Relaxed structures from a DFT study of H2S adsorbed on α-cristobalite SiO2(101) with 4.9 single silanols per nm²

They can include metastable forms and reference structures, such as a clean host or a free molecule. Learned potentials proposed many of the starting structures, and made any amorphous part.

A slab (H18O64SSi32), relaxed in r2SCAN+rVV10 with the first 40 atoms held:
115
Lattice="12.8567 0 0 -2.0524 12.6918 0 0 0 25" pbc="T T F"
H 7.08 2.814 5
H 3.353 5.987 5
H -0.375 9.16 5
H 8.755 12.333 5
H 1.73 0.184 5.474
H 10.859 3.357 5.474
H 7.132 6.53 5.474
H 3.405 9.703 5.474
O 5.86 1.102 6.332
O 2.133 4.275 6.332
O 11.262 7.448 6.332
O 7.535 10.621 6.332
Si 6.589 2.542 6.355
Si 2.862 5.715 6.355
Si -0.866 8.888 6.355
Si 8.264 12.061 6.355
Si 2.254 0.294 6.843
O 9.267 0.518 6.773
Si 11.383 3.467 6.843
O 5.539 3.691 6.773
Si 7.656 6.64 6.843
O 1.812 6.864 6.773
Si 3.929 9.813 6.843
O 10.941 10.037 6.773
O 0 2.816 6.898
O 9.129 5.989 6.898
O 5.402 9.162 6.898
O 1.675 12.335 6.898
Si 5.232 0.017 7.345
O 2.383 1.84 7.29
Si 1.505 3.19 7.345
O 11.512 5.013 7.29
Si 10.634 6.363 7.345
O 7.785 8.186 7.29
Si 6.907 9.536 7.345
O 4.058 11.358 7.29
O 7.806 2.577 7.414
O 4.078 5.75 7.414
O 0.351 8.923 7.414
O 9.48 12.096 7.414
Si 1.645 8.064 7.847
Si 9.105 1.718 7.855
O 10.408 2.674 7.864
Si 5.376 4.892 7.853
O 6.68 5.845 7.865
O 2.954 9.013 7.867
Si 10.782 11.239 7.852
O -0.774 12.196 7.862
O 5.267 0.657 8.824
O 1.547 3.838 8.819
O 10.644 6.996 8.829
O 6.94 10.15 8.836
O 1.395 7.486 9.333
O 8.915 1.15 9.356
O 5.166 4.331 9.356
O 10.613 10.676 9.356
O 0.088 2.156 10.203
O 1.813 11.64 10.235
Si 4.618 0.382 10.269
Si 0.871 3.571 10.252
O 9.214 5.34 10.278
Si 10.001 6.758 10.288
O 5.512 8.494 10.295
Si 6.306 9.907 10.298
O 3.579 1.572 10.612
O -0.152 4.768 10.592
O 8.996 7.968 10.646
O 5.286 11.119 10.62
Si 1.929 7.657 10.847
Si 9.402 1.353 10.89
Si 5.653 4.513 10.89
Si -1.753 10.893 10.886
O 3.397 7.005 10.977
O 10.881 0.75 11.112
O 7.126 3.897 11.092
O -0.281 10.277 11.125
O 9.507 2.917 11.279
O 5.752 6.064 11.331
O 2.072 9.21 11.264
O -1.634 12.46 11.265
O 5.78 0.417 11.393
Si 12.424 1.134 11.356
O 2.03 3.577 11.384
Si 8.662 4.289 11.387
O 11.185 6.762 11.391
Si 4.906 7.444 11.364
O 7.463 9.923 11.423
Si 1.272 10.611 11.373
Si 3.341 2.702 11.745
O 8.367 0.555 11.844
O 4.611 3.706 11.841
Si -0.37 5.88 11.751
O 0.921 6.862 11.84
Si 8.812 9.1 11.8
O 10.055 10.13 11.838
Si 5.048 12.246 11.759
O -0.224 1.857 12.804
O 5.005 8.173 12.814
O 1.513 11.29 12.835
O 8.781 4.951 12.866
H 0.663 1.786 13.183
O 2.991 2.005 13.174
H -0.443 4.213 13.245
H 9.667 5.062 13.232
O -0.662 5.15 13.173
H 2.423 11.261 13.163
O 4.69 11.531 13.178
O 8.715 8.442 13.271
H 3.374 1.141 13.358
H 8.213 7.629 13.368
H 5.115 10.687 13.365
H 4.585 7.671 13.537
H 2.317 6.101 13.664
H 3.942 5.048 13.769
S 3.314 5.942 14.553

A slab (H18O64SSi32), relaxed in r2SCAN+rVV10 with the first 40 atoms held:
115
Lattice="12.8567 0 0 -2.0524 12.6918 0 0 0 25" pbc="T T F"
H 7.08 2.814 5
H 3.353 5.987 5
H -0.375 9.16 5
H 8.755 12.333 5
H 1.73 0.184 5.474
H 10.859 3.357 5.474
H 7.132 6.53 5.474
H 3.405 9.703 5.474
O 5.86 1.102 6.332
O 2.133 4.275 6.332
O 11.262 7.448 6.332
O 7.535 10.621 6.332
Si 6.589 2.542 6.355
Si 2.862 5.715 6.355
Si -0.866 8.888 6.355
Si 8.264 12.061 6.355
Si 2.254 0.294 6.843
O 9.267 0.518 6.773
Si 11.383 3.467 6.843
O 5.539 3.691 6.773
Si 7.656 6.64 6.843
O 1.812 6.864 6.773
Si 3.929 9.813 6.843
O 10.941 10.037 6.773
O 0 2.816 6.898
O 9.129 5.989 6.898
O 5.402 9.162 6.898
O 1.675 12.335 6.898
Si 5.232 0.017 7.345
O 2.383 1.84 7.29
Si 1.505 3.19 7.345
O 11.512 5.013 7.29
Si 10.634 6.363 7.345
O 7.785 8.186 7.29
Si 6.907 9.536 7.345
O 4.058 11.358 7.29
O 7.806 2.577 7.414
O 4.078 5.75 7.414
O 0.351 8.923 7.414
O 9.48 12.096 7.414
Si 9.108 1.721 7.847
Si 10.775 11.237 7.85
O 10.408 2.678 7.863
Si 5.377 4.89 7.853
O 6.678 5.848 7.864
Si 1.65 8.066 7.856
O 2.954 9.018 7.864
O -0.775 12.188 7.865
O 5.268 0.635 8.835
O 1.535 3.834 8.823
O 10.665 7.013 8.819
O 6.904 10.166 8.832
O 8.941 1.148 9.347
O 5.191 4.296 9.344
O 10.533 10.666 9.34
O 1.456 7.51 9.362
O 0.113 2.147 10.236
O 9.178 5.364 10.21
O 1.737 11.677 10.248
Si 4.597 0.387 10.278
Si 0.879 3.574 10.268
Si 9.983 6.767 10.254
O 5.465 8.542 10.31
Si 6.258 9.955 10.294
O 3.588 1.61 10.592
O -0.152 4.77 10.608
O 8.974 7.978 10.592
O 5.267 11.179 10.644
Si 9.431 1.392 10.87
Si 5.668 4.511 10.878
Si 1.921 7.704 10.903
Si 11.057 10.848 10.861
O -0.334 10.2 11.004
O 10.892 0.765 11.138
O 7.145 3.911 11.126
O 3.392 7.086 11.141
O 9.555 2.962 11.223
O 5.775 6.082 11.224
O 2.03 9.259 11.327
O -1.655 12.408 11.256
O 5.742 0.4 11.422
Si 12.447 1.109 11.374
O 2.041 3.598 11.393
Si 8.687 4.316 11.352
O 11.139 6.757 11.387
Si 4.939 7.452 11.393
O 7.44 9.972 11.399
Si 1.18 10.636 11.365
Si 3.358 2.723 11.746
Si -0.395 5.898 11.746
Si 8.748 9.089 11.749
O 8.365 0.648 11.826
O 4.626 3.725 11.836
O 0.871 6.9 11.841
O 10.027 10.074 11.844
Si 5.06 12.317 11.784
O -0.172 1.788 12.838
O 8.912 5.004 12.815
O 1.3 11.382 12.799
O 5.127 8.038 12.9
H 0.737 1.75 13.168
O 3.012 1.982 13.154
H 9.815 4.96 13.156
O -0.747 5.18 13.167
H 6.034 8.158 13.208
O 8.395 8.357 13.161
H 3.363 1.091 13.278
H -0.374 4.306 13.325
H 8.729 7.463 13.294
O 4.874 11.665 13.258
H 1.724 10.88 13.526
H 5.655 11.616 13.813
H 3.723 9.179 14.05
S 2.928 9.711 15
H 2.222 8.577 15.131

A slab (H18O64SSi32), relaxed in r2SCAN+rVV10 with the first 40 atoms held:
115
Lattice="12.8567 0 0 -2.0524 12.6918 0 0 0 25" pbc="T T F"
H 7.08 2.814 5
H 3.353 5.987 5
H -0.375 9.16 5
H 8.755 12.333 5
H 1.73 0.184 5.474
H 10.859 3.357 5.474
H 7.132 6.53 5.474
H 3.405 9.703 5.474
O 5.86 1.102 6.332
O 2.133 4.275 6.332
O 11.262 7.448 6.332
O 7.535 10.621 6.332
Si 6.589 2.542 6.355
Si 2.862 5.715 6.355
Si -0.866 8.888 6.355
Si 8.264 12.061 6.355
Si 2.254 0.294 6.843
O 9.267 0.518 6.773
Si 11.383 3.467 6.843
O 5.539 3.691 6.773
Si 7.656 6.64 6.843
O 1.812 6.864 6.773
Si 3.929 9.813 6.843
O 10.941 10.037 6.773
O 0 2.816 6.898
O 9.129 5.989 6.898
O 5.402 9.162 6.898
O 1.675 12.335 6.898
Si 5.232 0.017 7.345
O 2.383 1.84 7.29
Si 1.505 3.19 7.345
O 11.512 5.013 7.29
Si 10.634 6.363 7.345
O 7.785 8.186 7.29
Si 6.907 9.536 7.345
O 4.058 11.358 7.29
O 7.806 2.577 7.414
O 4.078 5.75 7.414
O 0.351 8.923 7.414
O 9.48 12.096 7.414
Si 9.103 1.717 7.848
O 10.406 2.673 7.867
Si 5.377 4.892 7.853
O 6.681 5.845 7.864
Si 1.653 8.066 7.852
O 2.954 9.023 7.862
Si 10.78 11.238 7.852
O -0.776 12.194 7.863
O 5.267 0.67 8.817
O 1.497 3.825 8.83
O 10.651 6.989 8.831
O 6.94 10.187 8.819
O 8.897 1.12 9.336
O 5.173 4.321 9.349
O 10.596 10.658 9.349
O 1.482 7.503 9.355
O 5.524 8.505 10.237
O 1.734 11.716 10.214
Si 4.585 0.433 10.253
O 0.044 2.225 10.321
Si 0.854 3.63 10.297
O 9.189 5.386 10.321
Si 10.005 6.785 10.29
Si 6.279 9.936 10.263
O 3.578 1.646 10.586
O -0.132 4.861 10.64
O 9.001 8.012 10.602
O 5.245 11.133 10.595
Si 9.383 1.334 10.863
Si 5.67 4.515 10.879
Si 1.975 7.74 10.881
Si 11.082 10.892 10.878
O 10.847 0.707 11.104
O 7.139 3.878 11.08
O 3.444 7.123 11.128
O -0.305 10.278 11.127
O 9.509 2.9 11.228
O 2.096 9.312 11.235
O -1.657 12.464 11.221
O 5.807 6.079 11.264
O 5.744 0.43 11.385
Si 12.381 1.121 11.388
O 2.042 3.632 11.392
Si 8.675 4.276 11.38
O 11.171 6.819 11.405
Si 4.995 7.47 11.376
O 7.436 9.984 11.393
Si 1.238 10.672 11.357
Si 5.008 12.255 11.738
O 8.331 0.568 11.835
Si 3.349 2.753 11.751
O 4.628 3.74 11.844
Si -0.342 5.993 11.791
O 0.925 6.99 11.847
Si 8.763 9.13 11.751
O 10.031 10.128 11.845
O 5.228 8.158 12.835
O 1.457 11.369 12.816
O 12.489 1.703 12.903
O 8.94 4.901 12.86
H 0.508 1.944 13.229
O 3.016 2.013 13.158
H 6.131 8.11 13.178
O 8.404 8.416 13.17
H 2.352 11.311 13.177
O 4.675 11.543 13.164
H 3.295 1.096 13.259
O -0.509 5.345 13.264
H 5.039 10.664 13.32
H 8.9 7.63 13.419
H 11.475 4.992 13.462
H 9.01 4.236 13.573
H 8.894 1.576 14.067
H 10.749 2.139 14.142
S 9.624 2.395 14.845

A slab (H18O64SSi32), relaxed in r2SCAN+rVV10 with the first 40 atoms held:
115
Lattice="12.8567 0 0 -2.0524 12.6918 0 0 0 25" pbc="T T F"
H 7.08 2.814 5
H 3.353 5.987 5
H -0.375 9.16 5
H 8.755 12.333 5
H 1.73 0.184 5.474
H 10.859 3.357 5.474
H 7.132 6.53 5.474
H 3.405 9.703 5.474
O 5.86 1.102 6.332
O 2.133 4.275 6.332
O 11.262 7.448 6.332
O 7.535 10.621 6.332
Si 6.589 2.542 6.355
Si 2.862 5.715 6.355
Si -0.866 8.888 6.355
Si 8.264 12.061 6.355
Si 2.254 0.294 6.843
O 9.267 0.518 6.773
Si 11.383 3.467 6.843
O 5.539 3.691 6.773
Si 7.656 6.64 6.843
O 1.812 6.864 6.773
Si 3.929 9.813 6.843
O 10.941 10.037 6.773
O 0 2.816 6.898
O 9.129 5.989 6.898
O 5.402 9.162 6.898
O 1.675 12.335 6.898
Si 5.232 0.017 7.345
O 2.383 1.84 7.29
Si 1.505 3.19 7.345
O 11.512 5.013 7.29
Si 10.634 6.363 7.345
O 7.785 8.186 7.29
Si 6.907 9.536 7.345
O 4.058 11.358 7.29
O 7.806 2.577 7.414
O 4.078 5.75 7.414
O 0.351 8.923 7.414
O 9.48 12.096 7.414
Si 1.649 8.065 7.848
Si 10.778 11.24 7.841
Si 9.107 1.72 7.853
O 10.408 2.676 7.863
Si 5.376 4.892 7.851
O 6.681 5.845 7.864
O 2.952 9.02 7.865
O -0.773 12.189 7.866
O 5.265 0.627 8.838
O 1.519 3.838 8.824
O 10.677 6.998 8.825
O 6.935 10.154 8.84
O 5.167 4.323 9.348
O 1.445 7.484 9.341
O 10.555 10.647 9.324
O 8.927 1.15 9.351
Si 4.652 0.39 10.309
O 0.162 2.137 10.27
Si 0.906 3.572 10.29
O 9.241 5.33 10.255
Si 10.035 6.738 10.275
O 5.513 8.475 10.264
Si 6.296 9.892 10.297
O 1.798 11.674 10.325
O 3.641 1.599 10.648
O 9.017 7.942 10.618
O -0.136 4.748 10.671
O 5.294 11.101 10.666
Si -1.752 10.844 10.826
Si 9.455 1.341 10.873
Si 5.704 4.499 10.865
Si 1.973 7.666 10.858
O 7.176 3.859 11.012
O 3.436 7.016 11.031
O -0.297 10.157 10.983
O 10.927 0.709 11.053
O -1.594 12.395 11.221
O 9.569 2.903 11.274
O 5.839 6.059 11.276
O 2.096 9.225 11.267
O 5.826 0.39 11.415
Si 12.466 1.075 11.367
O 2.098 3.609 11.379
Si 8.703 4.258 11.352
O 11.204 6.753 11.393
Si 4.961 7.416 11.364
O 7.457 9.854 11.429
Si 1.222 10.58 11.359
O 8.428 0.561 11.839
Si 3.402 2.742 11.772
Si -0.327 5.902 11.793
O 0.936 6.907 11.838
Si 8.821 9.065 11.767
O 10.081 10.081 11.823
Si 5.114 12.25 11.804
O 4.686 3.721 11.85
O 8.925 4.858 12.848
O 5.021 8.068 12.849
O 1.335 11.238 12.846
O -0.258 1.685 12.861
H 8.615 5.75 13.037
H -0.921 8.602 12.989
H 0.629 1.863 13.196
O 3.039 2.06 13.203
H 5.881 8.275 13.227
O 8.645 8.333 13.212
O -0.477 5.321 13.295
O 4.995 11.614 13.284
H 3.498 1.249 13.438
H 4.333 10.931 13.418
H 11.622 4.755 13.472
H 0.908 10.735 13.553
H 9.389 8.416 13.824
S -0.948 8.935 14.29
H -0.327 7.796 14.644
